Relaxed crystal structures

K2Cu2GeS4 (P2/c), relaxed in r2SCAN+rVV10:
{"group": "P2/c", "cell": {"a": 7.017, "b": 5.301, "c": 11.036, "beta": 112.94}, "sites": [["K", "2d", 0.5, 0, 0], ["K", "2f", 0.5, 0.526, 0.25], ["Cu", "4g", -0.0014, 0.2476, -0.0273], ["Ge", "2e", 0, 0.2529, 0.25], ["S", "4g", 0.206, 0.477, 0.4229], ["S", "4g", 0.2074, 0.0298, 0.1799]]}

KLa3GeS3 (R3m), relaxed in r2SCAN+rVV10:
{"group": "R3m", "cell": {"a": 4.323, "c": 42.42}, "sites": [["K", "3a", 0, 0, 0], ["S", "3a", 0, 0, 0.3795], ["La", "3a", 0, 0, 0.7489], ["Ge", "3a", 0, 0, 0.1267], ["La", "3a", 0, 0, 0.4976], ["S", "3a", 0, 0, 0.8763], ["La", "3a", 0, 0, 0.2474], ["S", "3a", 0, 0, 0.6149]]}

K2Sc2GeTe5 (R3m), relaxed in r2SCAN+rVV10:
{"group": "R3m", "cell": {"a": 4.253, "c": 59.442}, "sites": [["K", "3a", 0, 0, 0], ["Te", "3a", 0, 0, 0.7073], ["Sc", "3a", 0, 0, 0.4012], ["Te", "3a", 0, 0, 0.0957], ["Ge", "3a", 0, 0, 0.7975], ["Te", "3a", 0, 0, 0.489], ["K", "3a", 0, 0, 0.1971], ["Te", "3a", 0, 0, 0.9044], ["Sc", "3a", 0, 0, 0.5985], ["Te", "3a", 0, 0, 0.2925]]}

K2Y2GeTe5 (R3m), relaxed in r2SCAN+rVV10:
{"group": "R3m", "cell": {"a": 4.402, "c": 59.768}, "sites": [["K", "3a", 0, 0, 0], ["Te", "3a", 0, 0, 0.7061], ["Y", "3a", 0, 0, 0.4018], ["Te", "3a", 0, 0, 0.098], ["Ge", "3a", 0, 0, 0.7991], ["Te", "3a", 0, 0, 0.4894], ["K", "3a", 0, 0, 0.1963], ["Te", "3a", 0, 0, 0.9023], ["Y", "3a", 0, 0, 0.5982], ["Te", "3a", 0, 0, 0.294]]}

K2Sc2GeSe5 (R3m), relaxed in r2SCAN+rVV10:
{"group": "R3m", "cell": {"a": 3.962, "c": 55.581}, "sites": [["K", "3a", 0, 0, 0], ["Se", "3a", 0, 0, 0.7075], ["Sc", "3a", 0, 0, 0.4008], ["Se", "3a", 0, 0, 0.0945], ["Ge", "3a", 0, 0, 0.7983], ["Se", "3a", 0, 0, 0.4899], ["K", "3a", 0, 0, 0.198], ["Se", "3a", 0, 0, 0.9054], ["Sc", "3a", 0, 0, 0.5989], ["Se", "3a", 0, 0, 0.2923]]}

K2Lu2GeSe5 (R3m), relaxed in r2SCAN+rVV10:
{"group": "R3m", "cell": {"a": 4.06, "c": 55.78}, "sites": [["K", "3a", 0, 0, 0], ["Se", "3a", 0, 0, 0.7068], ["Lu", "3a", 0, 0, 0.4012], ["Se", "3a", 0, 0, 0.0958], ["Ge", "3a", 0, 0, 0.7993], ["Se", "3a", 0, 0, 0.4901], ["K", "3a", 0, 0, 0.1974], ["Se", "3a", 0, 0, 0.9041], ["Lu", "3a", 0, 0, 0.5987], ["Se", "3a", 0, 0, 0.2931]]}

K2Sc2GeS5 (R3m), relaxed in r2SCAN+rVV10:
{"group": "R3m", "cell": {"a": 3.799, "c": 53.493}, "sites": [["K", "3a", 0, 0, 0], ["S", "3a", 0, 0, 0.7078], ["Sc", "3a", 0, 0, 0.4007], ["S", "3a", 0, 0, 0.0938], ["Ge", "3a", 0, 0, 0.7985], ["S", "3a", 0, 0, 0.4899], ["K", "3a", 0, 0, 0.1982], ["S", "3a", 0, 0, 0.906], ["Sc", "3a", 0, 0, 0.599], ["S", "3a", 0, 0, 0.2919]]}
